Relaxed point defects in Y2Si4N7 (P1)

Each is one defect in a periodic cell, named by the atoms that it adds and removes. Nearby atoms may have rearranged, and its site needn't be the most stable one. Unless it was free, the lattice is the bulk crystal's, which may come from another functional.

One N vacancy (N41Si24Y12, net moment 1 μB), relaxed in r2SCAN:
77
Lattice="-0.086 -0.1106 9.628 9.8786 -0.0242 0.049 19.8191 9.9766 0.0701" pbc="T T T"
Y 6.906 3.145 0.076
Y 22.945 6.936 0.131
Y 17.941 8.1 0.147
Y 24.77 9.918 0.11
Y 11.734 1.849 0.263
Si 15.884 6.084 0.266
Si 8.715 1.115 0.361
Si 14.148 4.201 0.424
Si 20.949 8.767 0.425
N 19.775 9.918 0.578
N 7.149 0.702 0.976
N 9.145 2.666 1.019
N 17.43 5.615 0.989
N 20.535 7.188 1.032
N 15.585 7.671 0.991
N 22.497 9.165 1.092
Si 3.962 1.912 2.579
Si 11.948 4.014 2.643
Si 6.934 0.679 2.68
Si 9.057 2.808 2.732
Si 17.64 5.638 2.709
Si 20.545 6.926 2.729
Si 15.599 7.82 2.715
Si 22.61 9.092 2.809
N 5.592 1.639 3.195
N 11.677 5.639 3.202
N 17.898 4.062 3.31
N 18.957 6.616 3.28
N 26.518 9.061 3.327
N 3.016 0.658 3.41
N 10.62 3.078 3.35
N 23.908 8.087 3.351
N 8.278 1.441 3.512
N 16.285 6.409 3.487
N 13.259 3.296 3.561
N 21.26 8.28 3.572
Y 6.618 3.007 4.796
Y 9.864 4.867 4.821
Y 22.868 6.681 4.906
Y 17.945 8.016 4.881
Y 24.653 9.894 4.895
Y 11.615 1.736 5.007
Si 8.625 1.056 5.19
Si 13.594 3.69 5.23
Si 15.966 6.059 5.177
Si 20.904 8.669 5.245
N 14.784 4.879 5.311
N 19.65 9.781 5.338
N 7.036 0.762 5.828
N 9.171 2.576 5.832
N 17.538 5.679 5.809
N 15.57 7.639 5.793
N 14.008 2.152 5.932
N 12.059 4.123 5.904
N 20.563 7.079 5.881
N 22.43 9.149 5.902
Si 6.925 0.684 7.544
Si 9.109 2.782 7.538
Si 17.673 5.66 7.518
Si 25.471 7.801 7.548
Si 11.945 4.115 7.635
Si 20.528 6.936 7.6
Si 22.596 9.145 7.605
Si 13.984 1.999 7.661
N 17.972 4.074 8.101
N 3.048 0.748 8.18
N 5.644 1.638 8.219
N 10.66 3.098 8.225
N 11.62 5.68 8.214
N 18.933 6.658 8.162
N 23.91 8.153 8.154
N 26.514 9.046 8.153
N 8.328 1.41 8.311
N 16.266 6.395 8.261
N 21.239 8.34 8.372
N 13.353 3.442 8.472
Y 19.635 4.884 9.689
